Relaxed structures: amorphous Ge30Sn7Te63

A learned potential made each cell by melting and quenching, and DFT then relaxed it at 0 K.

A cell of the glass, with its volume free (Ge30Sn7Te63), relaxed in r2SCAN+rVV10:
100
Lattice="14.791 0 0 0 14.791 0 0 0 14.791" pbc="T T T"
Ge 3.978 8.745 0.024
Te 13.056 3.794 0.19
Ge 3.962 11.238 0.156
Te 0.097 1.743 0.297
Te 8.387 11.209 0.268
Te 10.09 5.68 0.443
Te 6.244 7.44 0.498
Te 3.406 0.265 0.697
Sn 11.493 8.237 0.923
Sn 0.497 5.665 0.951
Ge 0.91 12.631 1.326
Te 11.432 14.286 1.443
Te 1.919 8.193 1.664
Ge 8.719 9.212 2.147
Ge 4.602 5.948 2.187
Te 6.853 12.811 2.327
Te 3.075 11.623 2.591
Te 6.342 3.951 2.665
Te 13.842 10.982 2.655
Ge 0.12 2.078 2.862
Te 1.633 4.158 3.3
Te 13.232 7.197 3.33
Te 6.24 10.065 3.331
Ge 13.357 13.48 3.263
Te 8.861 1.427 3.359
Te 12.381 2.7 3.471
Te 9.222 6.325 3.641
Sn 9.41 13.397 3.788
Te 5.115 0.461 3.876
Te 10.253 10.463 4.092
Te 0.868 14.744 4.193
Te 5.112 7.381 4.508
Ge 0.376 9.65 4.832
Ge 11.16 7.744 5.012
Sn 14.004 4.909 5.203
Ge 9.87 3.896 5.333
Te 3.171 1.806 5.436
Ge 7.203 1.136 5.451
Ge 7.397 6.524 5.486
Te 12.025 13.508 5.541
Ge 5.057 12.989 5.677
Ge 12.497 1.331 5.756
Sn 7.754 10.358 5.867
Te 1.798 11.759 5.869
Te 1.345 6.965 6.08
Te 7.822 13.302 6.347
Te 7.266 4.038 6.404
Te 13.218 9.921 6.798
Te 11.487 5.583 6.988
Te 10.361 1.731 7.197
Te 14.419 2.494 7.202
Te 8.436 8.017 7.399
Te 5.056 10.381 7.406
Te 4.371 0.142 7.485
Ge 0.494 11.256 8.148
Ge 13.796 7.583 8.189
Ge 2.436 6.841 8.41
Te 14.383 13.852 8.426
Ge 12.197 3.423 8.585
Te 5.023 7.16 8.561
Te 8.044 5.257 9.262
Te 9.009 10.9 9.348
Ge 2.014 0.05 9.371
Ge 6.443 10.995 9.505
Ge 10.199 14.234 9.484
Te 7.969 0.997 9.566
Te 2.185 4.449 9.604
Te 5.138 4.582 9.864
Te 1.032 8.543 9.866
Te 11.67 8.354 9.995
Te 2.978 12.318 10.024
Te 5.673 13.499 9.954
Te 12.943 10.969 10.842
Te 12.102 0.901 10.958
Te 13.727 4.807 10.981
Ge 13.811 13.628 11.069
Te 4.57 1.618 11.461
Te 10.052 3.467 11.548
Ge 1.171 6.14 11.534
Te 8.056 6.969 11.545
Te 9.035 12.915 11.691
Ge 7.438 2.114 11.992
Ge 12.334 6.776 11.962
Te 5.917 10.16 12.011
Te 1 0.348 12.091
Te 3.966 8.163 12.158
Ge 2.808 13.252 12.566
Ge 10.17 5.796 12.694
Ge 11.157 11.571 12.67
Ge 5.705 5.896 12.941
Te 9.913 9.406 13.332
Ge 11.132 1.768 13.404
Te 8.729 0.302 13.675
Te 2.604 4.818 13.787
Te 13.8 7.901 13.825
Te 1.523 11.203 13.754
Sn 5.311 13.459 13.875
Sn 4.215 2.498 14.076
Te 12.793 12.945 14.177
Te 6.823 3.528 14.725

A cell of the glass, with its volume free (Ge30Sn7Te63), relaxed in r2SCAN+rVV10:
100
Lattice="14.8348 0 0 0 14.8348 0 0 0 14.8348" pbc="T T T"
Ge 9.369 11.261 0.092
Te 8.645 2.44 0.198
Te 5.107 8.724 0.495
Ge 6.993 6.882 0.563
Te 0.947 9.909 0.639
Te 2.367 5.398 0.852
Ge 5.244 0.017 1.367
Te 3.911 12.183 1.444
Te 11.754 11.006 1.5
Te 0.233 14.103 1.53
Ge 6.283 2.548 1.663
Te 11.354 2.118 1.931
Te 11.152 13.876 1.872
Te 5.406 5.055 1.987
Ge 0.99 1.828 2.136
Te 7.775 11.029 2.31
Te 8.642 8.02 2.48
Te 12.768 7.874 3.002
Ge 0.164 9.263 3.002
Te 9.462 5.194 3.228
Te 13.811 5.304 3.274
Te 3.576 1.095 3.394
Ge 2.316 13.12 3.638
Te 2.535 8.207 3.72
Te 13.711 2.026 3.774
Ge 9.019 12.976 3.845
Te 7.488 2.302 4.097
Ge 12.612 13.912 4.404
Ge 6.391 4.986 4.604
Te 0.093 11.337 4.558
Te 5.928 14.806 4.624
Te 5.901 8.006 5.035
Te 11.067 11.599 5.023
Te 3.825 4.24 5.352
Te 4.112 11.734 5.491
Te 10.712 0.606 5.634
Ge 9.743 5.781 5.747
Ge 3.678 6.823 5.792
Ge 13.64 5.284 5.894
Ge 2.026 9.967 6.023
Te 1.445 0.129 6.118
Te 10.094 8.356 6.094
Te 13.991 7.863 6.531
Te 7.956 12.154 6.582
Te 11.493 4.404 7.073
Sn 4.93 1.964 7.154
Ge 10.453 13.106 7.249
Te 13.981 13.83 7.19
Ge 12.706 1.475 7.325
Te 7.766 5.015 7.297
Ge 2.942 13.137 7.403
Te 0.581 4.172 7.476
Sn 7.5 7.98 7.543
Te 7.835 1.53 7.867
Te 3.144 7.66 8.203
Ge 0.712 6.635 8.39
Ge 7.083 13.89 8.355
Ge 11.969 7.952 8.452
Te 1.456 11.453 8.721
Te 12.139 10.65 8.79
Te 5.655 10.325 9.061
Te 4.553 14.259 9.268
Te 5.161 3.871 9.42
Te 11.453 0.88 9.661
Ge 13.102 13.658 10.189
Te 8.663 13.343 10.392
Ge 7.12 2.262 10.473
Te 2.942 2.527 10.462
Te 14.348 7.682 10.504
Te 9.048 4.155 10.691
Sn 3.596 11.321 10.835
Ge 7.293 11.157 10.921
Te 13.26 3.724 11.104
Sn 11.724 6.271 11.186
Ge 11.413 10.584 11.291
Te 6.439 7.226 11.408
Te 9.114 9.241 11.39
Te 0.413 0.083 11.455
Te 1.892 4.871 11.486
Te 2.498 8.929 11.946
Sn 6.105 14.671 12.244
Te 11.56 12.916 12.415
Sn 10.86 2.727 12.497
Te 1.287 12.523 12.528
Te 12.844 9.095 12.911
Ge 7.775 5.492 13.044
Te 5.839 11.742 13.016
Ge 4.483 7.686 13.057
Te 5.668 3.75 13.27
Ge 3.641 5.372 13.382
Ge 13.78 4.666 13.581
Te 3.712 0.839 14.044
Te 11.275 5.216 14.14
Ge 13.622 11.316 14.317
Te 0.152 2.49 14.448
Te 0.319 6.777 14.359
Te 9.253 8.595 14.381
Te 8.069 14.613 14.425
Sn 12.632 0.659 14.459
Ge 2.31 13.596 14.797

A cell of the glass, with its volume free (Ge30Sn7Te63), relaxed in r2SCAN+rVV10:
100
Lattice="14.9152 0 0 0 14.9152 0 0 0 14.9152" pbc="T T T"
Te 7.277 14.704 0.337
Ge 4.394 4.157 0.441
Te 9.246 11.098 0.943
Te 13.72 2.915 1.004
Te 11.166 7.17 1.074
Ge 0.261 12.093 1.129
Te 2.486 2.622 1.537
Ge 11.283 2.19 1.563
Te 7.751 5.989 1.581
Te 13.029 10.475 1.818
Te 0.582 6.727 1.97
Te 10.651 14.582 1.964
Ge 3.182 7.559 2.228
Te 6.517 10.318 2.198
Te 3.841 13.523 2.161
Ge 5.789 4.481 2.413
Ge 12.936 5.305 2.802
Te 6.562 2.025 2.866
Te 1.918 10.786 2.946
Ge 4.089 1.021 3.006
Te 14.573 14.449 3.307
Te 10.615 3.693 3.602
Sn 14.771 8.913 3.695
Ge 12.235 12.998 3.72
Te 8.581 6.824 4.03
Te 4.05 5.583 4.051
Ge 5.019 11.944 4.108
Ge 7.616 9.288 4.29
Te 9.91 10.477 4.683
Te 14.633 3.902 4.829
Te 12.477 7.393 4.776
Te 6.882 13.822 4.868
Te 3.068 1.203 5.434
Ge 1.229 14.142 5.371
Ge 12.229 2.849 5.695
Te 2.4 11.773 5.785
Ge 6.065 6.543 5.927
Te 10.978 14.216 5.919
Te 1.621 7.73 5.963
Te 6.379 3.186 6.082
Ge 14.471 6.219 6.072
Te 5.729 9.249 6.06
Te 13.491 10.832 6.215
Ge 8.95 12.357 6.456
Te 11.064 5.117 6.768
Ge 11.343 9.232 7.087
Sn 5.636 0.202 7.198
Sn 9.169 2.471 7.302
Ge 12.954 13.12 7.336
Te 14.886 14.879 7.547
Sn 2.213 4.719 7.703
Te 3.754 12.908 8.045
Ge 13.292 5.737 8.217
Te 4.629 6.301 8.321
Te 8.536 7.511 8.401
Ge 5.628 3.876 8.467
Te 8.562 14.752 8.546
Te 10.24 10.963 8.869
Te 11.891 1.508 8.986
Te 3.574 2.559 9.446
Te 13.895 3.486 9.428
Te 12.408 7.818 9.532
Te 6.574 11.118 9.461
Te 7.918 3.73 9.815
Ge 10.327 5.968 9.804
Te 0.524 10.518 9.827
Te 12.269 12.602 9.783
Te 0.944 6.01 9.992
Ge 7.373 8.822 10.344
Te 2.652 8.922 10.587
Ge 8.316 1.213 10.774
Te 3.04 13.634 10.825
Te 6.059 14.759 11.15
Sn 4.336 11.117 11.15
Te 10.829 1.789 11.591
Sn 2.963 4.551 11.642
Te 5.564 7.463 11.666
Te 9.142 12.362 12.047
Ge 14.82 11.18 12.289
Te 14.546 13.782 12.3
Te 9.062 6.222 12.39
Te 1.036 2.4 12.478
Te 9.007 9.151 12.48
Te 12.408 10.152 12.584
Te 13.287 5.583 12.685
Ge 13.354 2.949 13.158
Te 5.531 3.109 13.271
Ge 5.404 0.5 13.578
Te 3.138 14.086 13.795
Te 5.368 11.023 13.877
Ge 11.063 5.527 14.014
Ge 6.627 8.499 13.962
Ge 11.04 11.966 13.952
Te 1.441 10.223 14.154
Ge 7.655 12.362 14.18
Te 9.846 3.161 14.477
Te 12.656 14.012 14.459
Te 3.627 6.496 14.59
Ge 1.128 0.799 14.696
Sn 13.825 8.322 14.777

A cell of the glass, with its volume free (Ge30Sn7Te63), relaxed in r2SCAN+rVV10:
100
Lattice="15.0134 0 0 0 15.0134 0 0 0 15.0134" pbc="T T T"
Te 6.171 4.313 0.004
Ge 14.062 8.275 0.004
Te 14.757 1.483 0.101
Sn 3.721 0.711 0.337
Te 9.956 6.248 0.391
Ge 0.64 5.151 0.527
Te 9.094 12.276 0.555
Te 1.329 14.259 0.584
Te 10.8 1.209 0.828
Te 0.519 10.204 0.869
Te 7.984 1.596 1.27
Te 6.302 8.338 1.398
Te 2.807 6.464 1.635
Te 13.657 6.536 1.871
Ge 6.745 5.867 2.365
Sn 8.303 14.11 2.447
Te 0.071 2.789 2.528
Te 4.958 1.855 2.643
Ge 8.771 9.15 2.692
Ge 11.562 12.358 2.82
Te 9.35 6.487 3.109
Ge 1.158 8.114 3.056
Te 5.915 12.781 3.109
Te 3.394 9.994 3.283
Te 11.547 9.71 3.563
Ge 13.146 1.263 3.799
Te 11.761 3.619 4.01
Te 13.952 12.786 4.065
Te 2.16 14.108 4.231
Ge 4.649 14.795 4.239
Te 10.016 14.095 4.606
Te 5.436 5.802 4.705
Sn 5.1 8.53 4.995
Te 14.22 5.331 5.138
Te 7.621 2.773 5.207
Te 7.77 9.427 5.271
Ge 2.135 11.535 5.283
Te 1.722 6.65 5.55
Te 2.719 2.998 5.944
Te 13.137 9.053 5.866
Sn 7.255 12.343 5.863
Ge 10.052 3.414 5.954
Ge 13.361 11.663 6.292
Te 14.139 1.157 6.393
Ge 1.101 9.04 6.616
Ge 0.237 3.466 6.657
Te 5.205 14.954 6.778
Te 4.373 11.782 6.905
Sn 2.154 0.322 7.153
Ge 6.923 4.582 7.168
Te 9.567 5.637 7.199
Te 11.116 12.385 7.44
Ge 8.053 0.855 7.543
Te 3.968 8.992 7.519
Te 10.709 1.583 7.741
Te 0.277 12.353 7.975
Ge 4.491 3.405 8.074
Te 0.044 8.198 8.946
Te 0.45 4.621 9.099
Te 3.607 5.7 9.129
Te 6.935 8.061 9.146
Te 7.631 11.481 9.138
Te 7.272 2.754 9.4
Te 11.026 8.531 9.379
Te 12.628 4.513 9.462
Ge 11.904 11.023 9.533
Ge 9.859 3.471 9.572
Ge 14.349 10.588 9.645
Te 8.815 13.974 9.558
Te 3.456 1.598 9.815
Te 3.331 12.564 10.042
Ge 8.859 8.196 10.828
Ge 5.629 6.254 10.884
Ge 5.747 12.098 10.886
Ge 1.532 2.918 11.11
Te 14.671 0.993 11.194
Ge 12.806 2.731 11.481
Te 11.184 12.546 11.495
Te 10.469 1.592 11.624
Sn 12.39 6.824 11.668
Te 9.556 5.842 11.819
Te 4.072 8.216 12.006
Te 0.185 10.905 12.069
Te 6.688 14.191 12.12
Te 5.101 3.479 12.493
Ge 5.662 10.224 12.517
Te 2.408 13.765 12.457
Te 8.28 9.757 12.911
Ge 12.834 11.303 13.096
Te 0.637 7.045 13.294
Te 12.837 4.169 13.688
Te 2.688 2.886 13.776
Ge 4.71 13.759 13.763
Ge 10.219 3.301 13.967
Te 11.743 9.08 14.041
Sn 7.406 6.885 14.069
Ge 10.619 14.053 14.159
Ge 2.55 8.521 14.723
Te 4.712 11.27 14.73
Te 13.033 13.064 14.986

A cell of the glass, with its volume free (Ge30Sn7Te63), relaxed in r2SCAN+rVV10:
100
Lattice="14.9955 0 0 0 14.9955 0 0 0 14.9955" pbc="T T T"
Te 3.216 1.991 0.039
Te 10.298 0.449 0.205
Ge 12.469 2.243 0.479
Te 0.801 10.727 0.502
Ge 14.249 12.967 1.119
Te 3.93 5.746 1.199
Sn 13.045 9.549 1.343
Te 10.505 5.676 1.642
Ge 13.286 5.924 1.669
Te 4.681 9.66 1.722
Ge 10.572 12.217 1.695
Te 0.029 3.904 1.847
Te 6.608 0.639 1.986
Sn 9.072 2.963 1.996
Ge 5.906 12.016 1.958
Te 9.998 9.532 2.067
Ge 2.595 11.154 2.33
Te 3.62 13.614 2.292
Te 0.854 14.404 2.937
Ge 2.407 4.712 2.995
Te 12.87 11.826 3.197
Te 13.919 7.711 3.405
Te 7.198 4.586 3.541
Te 12.45 0.459 3.811
Ge 5.803 2.449 3.791
Te 7.599 11.858 4.007
Te 3.237 2.545 4.203
Sn 12.455 3.373 4.229
Te 6.211 7.754 4.382
Sn 9.501 0.348 4.703
Te 1.676 10.551 4.714
Te 1.886 6.501 4.839
Ge 1.182 13.058 5.192
Ge 5.196 13.781 5.466
Te 5.891 10.212 5.594
Te 14.943 2.487 5.714
Te 6.504 1.111 5.94
Te 11.338 10.222 5.871
Te 10.389 2.639 6.286
Te 9.627 6.181 6.307
Te 13.407 5.854 6.526
Te 2.759 14.593 6.549
Ge 12.698 0.961 6.566
Ge 7.114 6.741 6.648
Ge 8.666 11.426 6.793
Ge 3.37 5.958 6.945
Te 14.162 13.189 6.921
Te 10.266 13.764 7.175
Te 5.643 4.664 7.258
Ge 10.573 8.32 7.475
Te 3.617 8.54 7.493
Ge 14.811 4.082 7.796
Te 6.216 12.951 7.891
Ge 12.634 11.259 8.142
Te 14.567 9.372 8.345
Ge 12.744 7.553 8.389
Te 1.954 4.993 8.947
Ge 7.128 7.713 8.973
Sn 8.294 14.454 9.024
Te 4.15 1.372 9.143
Te 8.978 9.639 9.104
Ge 0.859 13.859 9.116
Te 2.76 11.855 9.152
Te 11.359 4.212 9.486
Te 8.149 2.236 9.604
Te 13.571 2.577 9.584
Te 4.719 8.075 9.97
Te 8.226 5.826 10.549
Te 12.608 6.387 10.691
Ge 4.619 13.184 10.872
Te 2.117 1.071 10.981
Ge 5.91 1.984 10.956
Te 6.538 11.158 10.987
Te 11.33 0.033 11.134
Te 14.343 12.592 11.12
Te 1.242 8.581 11.322
Te 8.882 12.908 11.276
Ge 1.515 11.205 11.38
Te 5.003 4.26 11.861
Ge 2.846 3.03 12.667
Te 0.771 4.502 12.74
Ge 9.125 7.064 12.738
Te 10.298 9.417 12.708
Te 6.33 0.139 12.819
Ge 9.426 1.752 12.809
Te 11.695 3.425 13.091
Te 3.13 12.382 13.141
Te 3.135 7.954 13.244
Ge 12.048 14.367 13.524
Sn 5.207 10.254 13.59
Ge 10.905 5.733 14.027
Te 14.228 0.679 14.083
Te 13.295 6.974 14.204
Te 11.983 11.824 14.239
Te 7.697 3.669 14.491
Te 7.192 7.569 14.488
Ge 5.803 1.819 14.78
Ge 8.746 9.657 14.82
Te 7.537 12.041 14.818
Sn 1.415 6.287 14.902

A cell of the glass, with its volume free (Ge30Sn7Te63), relaxed in r2SCAN+rVV10:
100
Lattice="14.856 0 0 0 14.856 0 0 0 14.856" pbc="T T T"
Te 0.638 2.193 0.081
Te 1.625 6.237 0.321
Ge 12.654 1.791 0.402
Te 2.782 12.517 0.43
Te 7.217 12.415 0.49
Te 5.619 0.923 0.611
Te 7.762 3.97 0.579
Te 4.894 8.847 0.635
Te 9.978 9.134 0.866
Te 14.434 10.352 0.949
Te 9.62 1.641 1.464
Te 12.757 5.008 1.757
Ge 0.519 4.27 1.916
Ge 3.966 14.304 1.954
Te 3.113 10.416 2.136
Sn 4.513 3.122 2.248
Ge 8.538 10.91 2.159
Te 12.854 14.716 2.445
Ge 12.442 9.481 2.572
Te 2.199 1.143 2.849
Sn 7.707 14.358 2.883
Sn 0.318 12.904 3.144
Te 6.286 5.905 3.31
Te 3.65 6.769 3.362
Te 13.609 7.087 3.47
Te 6.683 9.731 3.574
Te 9.968 12.421 3.627
Ge 10.071 2.495 3.886
Te 9.623 5.024 4.104
Te 4.873 13.277 4.189
Ge 12.211 1.338 4.539
Te 2.489 4.621 4.668
Te 13.246 11.096 4.748
Te 5.891 2.339 4.892
Te 0.843 9.795 5.318
Te 10.41 8.638 5.384
Te 8.413 1.011 5.453
Te 14.242 2.676 5.504
Ge 3.679 0.569 5.554
Ge 8 9.57 5.765
Ge 4.125 8.79 6.014
Te 0.974 14.062 5.957
Sn 6.885 5.047 6.06
Sn 11.761 6.037 6.088
Te 11.223 14.631 6.386
Ge 4.051 5.059 6.764
Ge 1.839 11.734 6.789
Te 8.531 11.827 7.113
Te 6.473 8.005 7.18
Te 4.335 11.207 7.282
Ge 13.576 13.327 7.727
Te 10.65 2.726 7.794
Te 2.821 7.221 7.9
Ge 13.259 2.69 7.97
Te 2.784 3.126 8.026
Sn 10.941 9.96 7.989
Te 4.793 14.415 8.118
Te 13.229 8.214 8.258
Te 10.082 5.425 8.577
Te 7.285 2.752 9.065
Te 14.312 4.76 9.148
Ge 4.827 1.957 9.223
Ge 7.123 10.62 9.19
Te 0.812 11.919 9.24
Te 13.782 0.564 9.445
Ge 9.754 13.528 9.478
Ge 4.807 6.358 9.702
Te 9.134 8.757 9.804
Ge 12.253 6.311 9.892
Te 11.892 11.966 9.856
Ge 2.771 13.71 9.871
Ge 3.212 10.146 10.299
Te 1.762 1.056 10.926
Ge 0.787 7.281 11.017
Te 5.413 8.634 11.087
Te 7.851 12.485 11.077
Te 10.844 0.661 11.235
Te 6.905 4.518 11.312
Te 2.787 5.38 11.28
Te 4.1 12.336 11.599
Te 4.383 1.565 11.784
Ge 9.819 10.614 11.88
Ge 10.789 6.41 12.137
Te 12.677 9.334 12.084
Te 1.647 9.398 12.518
Te 14.546 3.482 12.558
Te 11.104 3.856 12.831
Te 14.43 13.296 12.797
Te 8.578 0.669 12.901
Ge 8.56 3.299 13.011
Ge 0.029 6.061 13.087
Ge 3.71 7.669 13.107
Ge 12.25 14.678 13.449
Te 8.202 8.88 13.488
Ge 6.077 10.615 13.725
Ge 13.043 11.331 13.838
Sn 3.559 4.137 14.02
Te 12.642 7.26 14.034
Te 5.945 5.83 14.081
Te 10.801 12.602 14.278
